Relaxed surfaces of SeTh2Bi2Sc (P-3m1)

Miller indices refer to the conventional cell with roughly a = 4.3 Å, c = 10.6 Å. A slab's termination, or an adsorbate's site, needn't be the most stable one. Unless it was free, the lattice is the bulk crystal's, which may come from another functional.

A (01-12) slab (6 Bi, 3 Sc, 3 Se and 6 Th atoms), relaxed in RPBE:
18
Lattice="4.4007 0 0 0 13.1508 0 0 0 22.07" pbc="T T F"
Bi 2.2 2.223 7.645
Bi 2.2 6.516 7.746
Se 2.2 10.953 7.762
Sc 0 4.356 8.023
Th 0 8.916 8.115
Th 0 12.999 8.22
Bi 0 4.487 10.878
Se 0 0 11.035
Sc 2.2 6.575 11.035
Th 2.2 11.129 10.957
Th 2.2 2.022 11.113
Bi 0 8.664 11.192
Th 0 0.152 13.85
Th 0 4.235 13.955
Sc 0 8.795 14.047
Se 2.2 2.198 14.308
Bi 2.2 6.635 14.324
Bi 2.2 10.928 14.425

A (01-12) slab with N added as an adsorbate (12 Bi, 1 N, 6 Sc, 6 Se and 12 Th atoms), relaxed in RPBE with the first 24 atoms held:
37
Lattice="8.8015 0 0 0 13.1508 0 0 0 22.07" pbc="T T F"
Bi 2.2 2.223 6.395
Bi 6.601 2.223 6.395
Bi 2.2 6.516 6.496
Bi 6.601 6.516 6.496
Se 2.2 10.953 6.512
Se 6.601 10.953 6.512
Sc 0 4.356 6.773
Sc 4.401 4.356 6.773
Th 0 8.916 6.865
Th 4.401 8.916 6.865
Th 0 12.999 6.97
Th 4.401 12.999 6.97
Bi 0 4.487 9.628
Bi 4.401 4.487 9.628
Th 2.2 11.129 9.707
Th 6.601 11.129 9.707
Se 0 0 9.785
Se 4.401 0 9.785
Sc 2.2 6.575 9.785
Sc 6.601 6.575 9.785
Th 2.2 2.022 9.863
Th 6.601 2.022 9.863
Bi 0 8.664 9.942
Bi 4.401 8.664 9.942
Th 8.801 13.097 12.587
Th 0.001 4.557 12.704
Se 1.809 2.256 12.802
Se 6.992 2.257 12.802
Sc 0 8.821 12.813
Sc 4.4 8.836 12.812
Th 4.4 0.392 12.896
Th 4.4 3.977 12.991
Bi 2.279 6.703 13.115
Bi 6.523 6.702 13.115
Bi 2.25 10.916 13.202
Bi 6.55 10.916 13.203
N 4.401 2.16 14.061

A (01-12) slab (12 Bi, 6 Sc, 6 Se and 12 Th atoms), relaxed in RPBE with the first 24 atoms held:
36
Lattice="8.8015 0 0 0 13.1508 0 0 0 22.07" pbc="T T F"
Bi 2.2 2.223 6.395
Bi 6.601 2.223 6.395
Bi 2.2 6.516 6.496
Bi 6.601 6.516 6.496
Se 2.2 10.953 6.512
Se 6.601 10.953 6.512
Sc 0 4.356 6.773
Sc 4.401 4.356 6.773
Th 0 8.916 6.865
Th 4.401 8.916 6.865
Th 0 12.999 6.97
Th 4.401 12.999 6.97
Bi 0 4.487 9.628
Bi 4.401 4.487 9.628
Th 2.2 11.129 9.707
Th 6.601 11.129 9.707
Se 0 0 9.785
Se 4.401 0 9.785
Sc 2.2 6.575 9.785
Sc 6.601 6.575 9.785
Th 2.2 2.022 9.863
Th 6.601 2.022 9.863
Bi 0 8.664 9.942
Bi 4.401 8.664 9.942
Th 4.4 0.157 12.601
Th 8.801 0.16 12.6
Th 0.001 4.245 12.705
Th 4.4 4.244 12.705
Sc 0 8.804 12.796
Sc 4.4 8.799 12.796
Se 2.201 2.204 13.064
Se 6.6 2.205 13.064
Bi 2.2 6.641 13.075
Bi 6.602 6.641 13.075
Bi 2.2 10.935 13.172
Bi 6.6 10.936 13.172
